Relaxed structures: Cm AlGa3N4(010) [wurtzite (11-20)] on Fm-3m KI(110)

3 cells of AlGa3N4(010) on 5 of KI(110), with [102] along [1-11]; the film is strained by +4.3% and −1.2% in the plane and −0.6% along its normal. The learned potential PET-MAD placed the film on the substrate, for up to three pairs of terminations. DFT then relaxed up to 6 Å on each side of the interface, with the rest of the substrate held and the rest of the film rigid, and the same atoms of each slab alone.

The interface (36 Al, 108 Ga, 40 I, 40 K and 144 N atoms), relaxed in r2SCAN+rVV10:
368
Lattice="-9.9177 7.0129 0 -4.9589 -14.0258 0 0 0 50.4" pbc="T T F"
I -12.393 -7.013 6.561
I -7.434 -7.013 6.561
I -12.393 0 6.561
I -7.434 0 6.561
I -2.475 0 6.561
K -7.438 -10.523 6.674
K -12.397 -3.51 6.674
K -7.438 -3.51 6.674
K -2.479 -3.51 6.674
K -7.438 3.503 6.674
I -4.959 -10.517 9.025
K -14.873 -7.012 8.983
K -9.914 -7.012 8.983
K -4.955 -7.011 8.983
I -9.918 -3.504 9.025
I -4.959 -3.504 9.025
K -9.914 0.001 8.983
K -4.955 0.001 8.983
I -9.918 3.509 9.025
I -4.959 3.508 9.025
K -7.438 -10.519 11.501
I -12.397 -7.013 11.501
I -7.438 -7.013 11.501
I -2.479 -7.013 11.501
K -12.397 -3.506 11.501
K -7.438 -3.506 11.501
K -2.479 -3.506 11.501
I -7.438 0 11.501
I -2.479 0 11.501
K -7.438 3.506 11.501
I -4.959 -10.519 13.98
K -9.918 -7.013 13.98
K -4.959 -7.013 13.98
I -9.918 -3.506 13.98
I -4.959 -3.506 13.98
K -9.918 0 13.98
K -4.959 0 13.98
K 0 0 13.98
I -9.918 3.506 13.98
I -4.959 3.506 13.98
K -7.438 -10.519 16.46
I -12.397 -7.013 16.46
I -7.438 -7.013 16.46
I -2.479 -7.013 16.46
K -12.397 -3.506 16.46
K -7.438 -3.506 16.46
K -2.479 -3.506 16.46
I -7.438 0 16.46
I -2.479 0 16.46
K -7.438 3.506 16.46
I -4.959 -10.519 18.939
K -9.918 -7.013 18.939
K -4.959 -7.013 18.939
I -9.918 -3.506 18.939
I -4.959 -3.506 18.939
K -9.918 0 18.939
K -4.959 0 18.939
K 0 0 18.939
I -9.918 3.506 18.939
I -4.959 3.506 18.939
K -7.569 3.55 21.266
K -7.621 -10.555 21.41
I -12.425 -6.954 21.415
I -7.465 -7.025 21.402
K -12.276 -3.507 21.398
I -12.257 0.031 21.416
K -7.233 -3.547 21.488
K -2.455 -3.466 21.504
I -7.381 -0.035 21.464
I -2.68 -0.011 21.554
I -5.004 -10.434 23.397
K -4.839 -7.124 23.697
K -9.981 -7.119 23.765
K -9.791 -0.114 23.839
I -5.508 3.384 23.776
I -9.836 4.112 23.813
K -5.213 -13.669 24.009
I -9.334 -3.573 24.134
I -4.655 -3.823 24.213
K -5.111 -0.103 24.273
N -4.249 -6.832 26.527
Ga -7.868 -3.677 26.538
N -6.698 -2.179 26.544
N -1.677 0.117 26.489
N -9.16 -9.164 26.628
N -11.945 -7.666 26.571
N -7.018 -5.343 26.575
Al -5.194 -5.246 26.635
N -11.626 -4.554 26.564
N -9.576 -0.673 26.627
N -4.553 1.592 26.624
N -9.155 2.442 26.618
Ga -5.287 3.33 26.564
Al -10.123 3.981 26.606
N -4.571 -10.012 26.741
N -2.026 -3.016 26.656
Ga -12.708 -6.013 26.833
Ga -12.651 -3.047 26.815
Ga -2.78 -1.372 26.803
Ga -2.712 1.628 26.817
Ga -5.291 -8.33 26.851
Ga -7.724 -0.703 26.862
Ga -10.257 1.025 26.908
Al -10.175 -7.736 26.956
Ga -5.523 -2.469 28.044
N -6.603 3.575 28.043
N -7.014 -11.196 28.145
Ga -7.995 -9.462 28.099
Ga -3.073 -7.12 28.058
Ga -7.573 -6.336 28.08
N -14.111 -5.739 28.122
Ga -10.444 -4.778 28.084
N -4.603 -4.227 28.118
Ga -2.651 -4.026 28.113
N -9.131 -3.376 28.07
N -11.981 -1.826 28.131
Al -10.088 -1.702 28.104
N -4.179 -1.057 28.1
Ga -0.526 -0.156 28.058
Al -5.106 0.646 28.119
Ga -7.97 2.226 28.089
N -9.536 5.092 28.067
Ga -7.596 5.28 28.06
Al -5.119 -11.043 28.153
N -6.658 -8.089 28.156
N -9.54 -6.542 28.199
N -7.004 0.5 28.155
N -11.646 1.248 28.17
N -4.599 -10.105 29.747
N -9.141 -9.23 29.716
Ga -5.512 -8.324 29.741
N -11.975 -7.722 29.689
N -4.192 -6.896 29.694
Ga -12.947 -5.987 29.731
N -7.022 -5.36 29.71
Al -5.117 -5.183 29.693
N -11.598 -4.592 29.697
Ga -7.995 -3.633 29.671
N -2.061 -3.033 29.721
Ga -12.555 -2.855 29.729
N -6.63 -2.255 29.685
Ga -3.042 -1.315 29.72
N -9.554 -0.753 29.708
Ga -7.584 -0.53 29.74
N -1.673 0.066 29.672
Ga -10.466 1.025 29.747
N -4.592 1.584 29.715
Ga -2.631 1.803 29.732
N -9.136 2.453 29.705
Ga -5.5 3.366 29.673
Al -10.066 4.153 29.679
Al -10.059 -7.523 29.763
N -7.018 -11.212 31.28
Al -5.108 -11.047 31.288
Ga -8.007 -9.482 31.274
N -6.65 -8.105 31.287
Ga -3.053 -7.138 31.261
N -9.549 -6.574 31.299
Ga -7.581 -6.358 31.267
N -14.11 -5.739 31.272
Ga -10.466 -4.807 31.266
N -4.592 -4.252 31.271
Ga -2.628 -4.03 31.274
N -9.14 -3.388 31.257
Ga -5.515 -2.488 31.258
N -11.977 -1.851 31.279
Al -10.064 -1.691 31.271
N -4.192 -1.053 31.27
Ga -0.554 -0.156 31.257
N -7.018 0.485 31.285
Al -5.109 0.651 31.275
N -11.607 1.244 31.287
Ga -8.004 2.215 31.268
N -6.633 3.578 31.255
N -9.55 5.094 31.258
Ga -7.583 5.311 31.263
N -4.591 -10.101 32.841
N -9.149 -9.23 32.841
Ga -5.503 -8.326 32.841
N -11.982 -7.705 32.842
Al -10.066 -7.529 32.842
N -4.19 -6.892 32.841
Ga -12.964 -5.976 32.841
N -7.023 -5.367 32.842
Al -5.107 -5.192 32.842
N -11.598 -4.604 32.841
Ga -8.005 -3.639 32.841
N -2.064 -3.03 32.842
Ga -12.544 -2.867 32.842
N -6.639 -2.266 32.841
Ga -3.047 -1.301 32.841
N -9.55 -0.75 32.841
Ga -7.585 -0.53 32.842
N -1.68 0.072 32.841
Ga -10.462 1.025 32.841
N -4.591 1.587 32.841
Ga -2.626 1.808 32.842
N -9.149 2.458 32.841
Ga -5.503 3.362 32.841
Al -10.066 4.159 32.842
N -7.023 -11.211 34.413
Al -5.107 -11.036 34.413
Ga -8.005 -9.482 34.412
N -6.639 -8.11 34.412
Ga -3.047 -7.145 34.412
N -9.55 -6.594 34.413
Ga -7.585 -6.374 34.413
N -14.108 -5.723 34.412
Ga -10.462 -4.819 34.412
N -4.591 -4.257 34.413
Ga -2.626 -4.036 34.413
N -9.149 -3.386 34.412
Ga -5.503 -2.482 34.412
N -11.982 -1.861 34.413
Al -10.066 -1.685 34.413
N -4.19 -1.048 34.412
Ga -0.544 -0.144 34.412
N -7.023 0.477 34.413
Al -5.107 0.652 34.413
N -11.598 1.241 34.412
Ga -8.005 2.206 34.412
N -6.639 3.578 34.412
N -9.55 5.094 34.413
Ga -7.585 5.314 34.413
N -4.591 -10.101 35.984
N -9.149 -9.23 35.983
Ga -5.503 -8.326 35.984
N -11.982 -7.705 35.984
Al -10.066 -7.529 35.984
N -4.19 -6.892 35.983
Ga -12.964 -5.976 35.984
N -7.023 -5.367 35.984
Al -5.107 -5.192 35.984
N -11.598 -4.604 35.984
Ga -8.005 -3.639 35.984
N -2.064 -3.03 35.984
Ga -12.544 -2.867 35.984
N -6.639 -2.266 35.984
Ga -3.047 -1.301 35.984
N -9.55 -0.75 35.984
Ga -7.585 -0.53 35.984
N -1.68 0.072 35.984
Ga -10.462 1.025 35.984
N -4.591 1.587 35.984
Ga -2.626 1.808 35.984
N -9.149 2.458 35.983
Ga -5.503 3.362 35.984
Al -10.066 4.159 35.984
N -7.023 -11.211 37.556
Al -5.107 -11.036 37.556
Ga -8.005 -9.482 37.555
N -6.639 -8.11 37.555
Ga -3.047 -7.145 37.555
N -9.55 -6.594 37.555
Ga -7.585 -6.374 37.556
N -14.108 -5.723 37.555
Ga -10.462 -4.819 37.555
N -4.591 -4.257 37.555
Ga -2.626 -4.036 37.556
N -9.149 -3.386 37.555
Ga -5.503 -2.482 37.555
N -11.982 -1.861 37.556
Al -10.066 -1.685 37.556
N -4.19 -1.048 37.555
Ga -0.544 -0.144 37.555
N -7.023 0.477 37.556
Al -5.107 0.652 37.556
N -11.598 1.241 37.555
Ga -8.005 2.206 37.555
N -6.639 3.578 37.555
N -9.55 5.094 37.555
Ga -7.585 5.314 37.556
N -4.591 -10.101 39.127
N -9.149 -9.23 39.126
Ga -5.503 -8.326 39.127
N -11.982 -7.705 39.127
Al -10.066 -7.529 39.127
N -4.19 -6.892 39.126
Ga -12.964 -5.976 39.126
N -7.023 -5.367 39.127
Al -5.107 -5.192 39.127
N -11.598 -4.604 39.126
Ga -8.005 -3.639 39.126
N -2.064 -3.03 39.127
Ga -12.544 -2.867 39.127
N -6.639 -2.266 39.126
Ga -3.047 -1.301 39.126
N -9.55 -0.75 39.127
Ga -7.585 -0.53 39.127
N -1.68 0.072 39.126
Ga -10.462 1.025 39.127
N -4.591 1.587 39.127
Ga -2.626 1.808 39.127
N -9.149 2.458 39.126
Ga -5.503 3.362 39.127
Al -10.066 4.159 39.127
N -7.023 -11.223 40.695
Al -5.108 -11.043 40.672
Ga -7.992 -9.487 40.67
N -6.631 -8.105 40.704
Ga -3.033 -7.149 40.67
N -9.556 -6.602 40.691
Ga -7.59 -6.371 40.674
N -14.098 -5.73 40.701
Ga -10.46 -4.821 40.678
N -4.597 -4.264 40.691
Ga -2.631 -4.034 40.674
N -9.139 -3.393 40.701
Ga -5.502 -2.484 40.678
N -11.982 -1.872 40.695
Al -10.067 -1.692 40.672
N -4.18 -1.055 40.701
Ga -0.543 -0.146 40.678
N -7.023 0.466 40.695
Al -5.108 0.646 40.672
N -11.59 1.246 40.704
Ga -7.992 2.201 40.67
N -6.631 3.583 40.704
N -9.556 5.086 40.691
Ga -7.59 5.317 40.674
N -4.594 -10.074 42.256
N -9.14 -9.234 42.288
Ga -5.499 -8.305 42.324
N -11.972 -7.691 42.272
Al -10.076 -7.539 42.289
N -4.181 -6.897 42.288
Ga -12.95 -5.962 42.324
N -7.013 -5.353 42.272
Al -5.117 -5.202 42.289
N -11.6 -4.603 42.287
Ga -7.991 -3.624 42.324
N -2.054 -3.015 42.272
Ga -12.559 -2.875 42.308
N -6.641 -2.265 42.287
Ga -3.032 -1.286 42.324
N -9.553 -0.723 42.256
Ga -7.6 -0.538 42.308
N -1.682 0.072 42.287
Ga -10.458 1.046 42.324
N -4.594 1.614 42.256
Ga -2.641 1.8 42.308
N -9.14 2.454 42.288
Ga -5.499 3.384 42.324
Al -10.076 4.149 42.289
Al -5.224 -11.213 43.581
Ga -7.765 -9.525 43.612
Ga -2.806 -7.187 43.612
Ga -7.687 -6.555 43.605
Ga -10.226 -4.847 43.618
Ga -2.728 -4.217 43.605
Ga -5.268 -2.509 43.618
Al -10.183 -1.863 43.581
Ga -0.309 -0.172 43.618
Al -5.224 0.475 43.581
Ga -7.765 2.164 43.612
Ga -7.687 5.133 43.605
N -7.018 -11.188 43.803
N -9.536 -6.544 43.757
N -14.148 -5.675 43.806
N -4.577 -4.206 43.757
N -9.189 -3.338 43.806
N -11.977 -1.837 43.803
N -4.23 -1 43.806
N -7.019 0.5 43.803
N -9.536 5.144 43.757
N -6.658 -8.06 43.851
N -11.616 1.29 43.851
N -6.658 3.628 43.851

The strained slab of Cm AlGa3N4(010) [wurtzite (11-20)] alone (36 Al, 108 Ga and 144 N atoms), relaxed in r2SCAN+rVV10:
288
Lattice="-9.9177 7.0129 0 -4.9589 -14.0258 0 0 0 30.72" pbc="T T F"
N -4.233 -6.837 6.75
N -11.619 -4.55 6.703
N -6.66 -2.212 6.703
N -1.702 0.126 6.703
N -9.192 2.514 6.75
N -4.573 -10.036 6.806
N -9.192 -9.175 6.75
N -11.984 -7.675 6.758
N -7.025 -5.337 6.758
N -2.066 -3 6.758
N -9.532 -0.686 6.806
N -4.573 1.652 6.806
Ga -5.277 -8.344 6.934
Ga -12.734 -6.01 6.933
Ga -7.775 -3.673 6.933
Ga -12.643 -3.039 6.947
Ga -2.817 -1.335 6.933
Ga -7.684 -0.701 6.947
Ga -10.236 1.006 6.934
Ga -2.725 1.636 6.947
Ga -5.277 3.344 6.934
Al -10.19 -7.701 6.973
Al -5.231 -5.364 6.973
Al -10.19 3.987 6.973
Ga -7.999 -9.46 8.233
Ga -3.04 -7.123 8.233
Ga -10.465 -4.792 8.23
Ga -5.506 -2.454 8.23
Ga -0.547 -0.116 8.231
Ga -7.999 2.228 8.233
N -7.017 -11.185 8.287
Al -5.12 -11.034 8.267
N -6.649 -8.099 8.273
N -9.557 -6.562 8.305
Ga -7.605 -6.375 8.252
N -14.105 -5.721 8.27
N -4.598 -4.225 8.305
Ga -2.646 -4.037 8.252
N -9.147 -3.383 8.27
N -11.976 -1.834 8.287
Al -10.079 -1.684 8.267
N -4.188 -1.046 8.27
N -7.017 0.503 8.287
Al -5.12 0.654 8.267
N -11.608 1.251 8.273
N -6.649 3.589 8.273
N -9.557 5.126 8.305
Ga -7.605 5.314 8.252
N -4.6 -10.1 9.876
N -9.144 -9.229 9.862
Ga -5.509 -8.322 9.877
N -11.985 -7.708 9.868
Al -10.072 -7.526 9.889
N -4.185 -6.891 9.862
Ga -12.957 -5.974 9.878
N -7.027 -5.37 9.868
Al -5.114 -5.188 9.889
N -11.597 -4.592 9.853
Ga -7.999 -3.637 9.878
N -2.068 -3.033 9.868
Ga -12.552 -2.857 9.881
N -6.638 -2.254 9.853
Ga -3.04 -1.299 9.878
N -9.559 -0.75 9.876
Ga -7.593 -0.519 9.881
N -1.679 0.084 9.853
Ga -10.468 1.029 9.877
N -4.6 1.588 9.876
Ga -2.635 1.819 9.881
N -9.144 2.459 9.862
Ga -5.509 3.366 9.877
Al -10.072 4.162 9.889
N -7.023 -11.203 11.438
Al -5.112 -11.035 11.435
Ga -8.01 -9.476 11.427
N -6.646 -8.104 11.434
Ga -3.051 -7.138 11.427
N -9.554 -6.58 11.441
Ga -7.588 -6.367 11.432
N -14.111 -5.725 11.431
Ga -10.475 -4.814 11.425
N -4.595 -4.243 11.441
Ga -2.629 -4.029 11.432
N -9.152 -3.388 11.431
Ga -5.516 -2.476 11.425
N -11.981 -1.852 11.438
Al -10.07 -1.684 11.435
N -4.193 -1.05 11.431
Ga -0.557 -0.138 11.425
N -7.023 0.486 11.438
Al -5.112 0.653 11.435
N -11.605 1.246 11.434
Ga -8.01 2.212 11.427
N -6.646 3.584 11.434
N -9.554 5.108 11.441
Ga -7.588 5.322 11.432
N -4.595 -10.096 13.001
N -9.153 -9.225 13.001
Ga -5.507 -8.321 13.001
N -11.986 -7.7 13.002
Al -10.07 -7.524 13.002
N -4.194 -6.887 13.001
Ga -12.969 -5.971 13.001
N -7.027 -5.362 13.002
Al -5.112 -5.187 13.002
N -11.602 -4.598 13.001
Ga -8.01 -3.633 13.001
N -2.069 -3.025 13.002
Ga -12.548 -2.862 13.002
N -6.643 -2.261 13.001
Ga -3.051 -1.296 13.001
N -9.554 -0.745 13.001
Ga -7.589 -0.525 13.002
N -1.685 0.077 13.001
Ga -10.466 1.03 13.001
N -4.595 1.592 13.001
Ga -2.63 1.813 13.002
N -9.153 2.463 13.001
Ga -5.507 3.367 13.001
Al -10.07 4.164 13.002
N -7.027 -11.206 14.573
Al -5.112 -11.031 14.573
Ga -8.01 -9.477 14.572
N -6.643 -8.105 14.572
Ga -3.051 -7.14 14.572
N -9.554 -6.589 14.573
Ga -7.589 -6.369 14.573
N -14.112 -5.718 14.572
Ga -10.466 -4.814 14.572
N -4.595 -4.252 14.573
Ga -2.63 -4.031 14.573
N -9.153 -3.381 14.572
Ga -5.507 -2.477 14.572
N -11.986 -1.856 14.573
Al -10.07 -1.68 14.573
N -4.194 -1.043 14.572
Ga -0.548 -0.139 14.572
N -7.027 0.482 14.573
Al -5.112 0.658 14.573
N -11.602 1.246 14.572
Ga -8.01 2.211 14.572
N -6.643 3.583 14.572
N -9.554 5.099 14.573
Ga -7.589 5.319 14.573
N -4.595 -10.096 16.144
N -9.153 -9.225 16.143
Ga -5.507 -8.321 16.144
N -11.986 -7.7 16.144
Al -10.07 -7.524 16.144
N -4.194 -6.887 16.143
Ga -12.969 -5.971 16.144
N -7.027 -5.362 16.144
Al -5.112 -5.187 16.144
N -11.602 -4.598 16.144
Ga -8.01 -3.633 16.144
N -2.069 -3.025 16.144
Ga -12.548 -2.862 16.144
N -6.643 -2.261 16.144
Ga -3.051 -1.296 16.144
N -9.554 -0.745 16.144
Ga -7.589 -0.525 16.144
N -1.685 0.077 16.144
Ga -10.466 1.03 16.144
N -4.595 1.592 16.144
Ga -2.63 1.813 16.144
N -9.153 2.463 16.143
Ga -5.507 3.367 16.144
Al -10.07 4.164 16.144
N -7.027 -11.206 17.716
Al -5.112 -11.031 17.716
Ga -8.01 -9.477 17.715
N -6.643 -8.105 17.715
Ga -3.051 -7.14 17.715
N -9.554 -6.589 17.715
Ga -7.589 -6.369 17.716
N -14.112 -5.718 17.715
Ga -10.466 -4.814 17.715
N -4.595 -4.252 17.715
Ga -2.63 -4.031 17.716
N -9.153 -3.381 17.715
Ga -5.507 -2.477 17.715
N -11.986 -1.856 17.716
Al -10.07 -1.68 17.716
N -4.194 -1.043 17.715
Ga -0.548 -0.139 17.715
N -7.027 0.482 17.716
Al -5.112 0.658 17.716
N -11.602 1.246 17.715
Ga -8.01 2.211 17.715
N -6.643 3.583 17.715
N -9.554 5.099 17.715
Ga -7.589 5.319 17.716
N -4.595 -10.096 19.287
N -9.153 -9.225 19.286
Ga -5.507 -8.321 19.287
N -11.986 -7.7 19.287
Al -10.07 -7.524 19.287
N -4.194 -6.887 19.286
Ga -12.969 -5.971 19.286
N -7.027 -5.362 19.287
Al -5.112 -5.187 19.287
N -11.602 -4.598 19.286
Ga -8.01 -3.633 19.286
N -2.069 -3.025 19.287
Ga -12.548 -2.862 19.287
N -6.643 -2.261 19.286
Ga -3.051 -1.296 19.286
N -9.554 -0.745 19.287
Ga -7.589 -0.525 19.287
N -1.685 0.077 19.286
Ga -10.466 1.03 19.287
N -4.595 1.592 19.287
Ga -2.63 1.813 19.287
N -9.153 2.463 19.286
Ga -5.507 3.367 19.287
Al -10.07 4.164 19.287
Al -5.112 -11.037 20.832
Ga -7.996 -9.482 20.83
Ga -3.037 -7.144 20.83
Ga -7.594 -6.366 20.834
Ga -10.465 -4.816 20.838
Ga -2.635 -4.029 20.834
Ga -5.506 -2.479 20.838
Al -10.071 -1.687 20.832
Ga -0.547 -0.141 20.838
Al -5.112 0.651 20.832
Ga -7.996 2.206 20.83
Ga -7.594 5.322 20.834
N -7.027 -11.218 20.855
N -6.635 -8.1 20.864
N -9.56 -6.597 20.851
N -14.102 -5.725 20.861
N -4.601 -4.259 20.851
N -9.143 -3.388 20.861
N -11.986 -1.867 20.855
N -4.184 -1.05 20.861
N -7.027 0.471 20.855
N -11.594 1.251 20.864
N -6.635 3.588 20.864
N -9.56 5.091 20.851
N -4.598 -10.069 22.416
N -9.144 -9.229 22.448
N -11.976 -7.686 22.432
Al -10.08 -7.534 22.45
N -4.185 -6.892 22.448
N -7.017 -5.348 22.432
Al -5.121 -5.197 22.45
N -11.604 -4.598 22.447
N -2.058 -3.01 22.432
N -6.645 -2.26 22.447
N -9.557 -0.718 22.416
N -1.686 0.077 22.447
N -4.599 1.619 22.416
N -9.144 2.459 22.448
Al -10.08 4.154 22.45
Ga -5.503 -8.3 22.484
Ga -12.954 -5.957 22.484
Ga -7.995 -3.619 22.484
Ga -12.563 -2.87 22.468
Ga -3.036 -1.281 22.484
Ga -7.604 -0.533 22.468
Ga -10.462 1.051 22.484
Ga -2.645 1.805 22.468
Ga -5.503 3.388 22.484
Al -5.228 -11.208 23.741
Al -10.187 -1.858 23.741
Al -5.228 0.48 23.741
Ga -7.769 -9.52 23.772
Ga -2.81 -7.182 23.772
Ga -7.691 -6.55 23.765
Ga -10.23 -4.842 23.778
Ga -2.732 -4.212 23.765
Ga -5.272 -2.504 23.778
Ga -0.313 -0.167 23.778
Ga -7.769 2.169 23.772
Ga -7.691 5.138 23.765
N -9.54 -6.539 23.917
N -4.581 -4.201 23.917
N -9.54 5.149 23.917
N -7.023 -11.183 23.964
N -6.662 -8.055 24.011
N -14.152 -5.67 23.966
N -9.193 -3.333 23.966
N -11.982 -1.832 23.964
N -4.234 -0.995 23.966
N -7.023 0.505 23.964
N -11.62 1.295 24.011
N -6.662 3.633 24.011
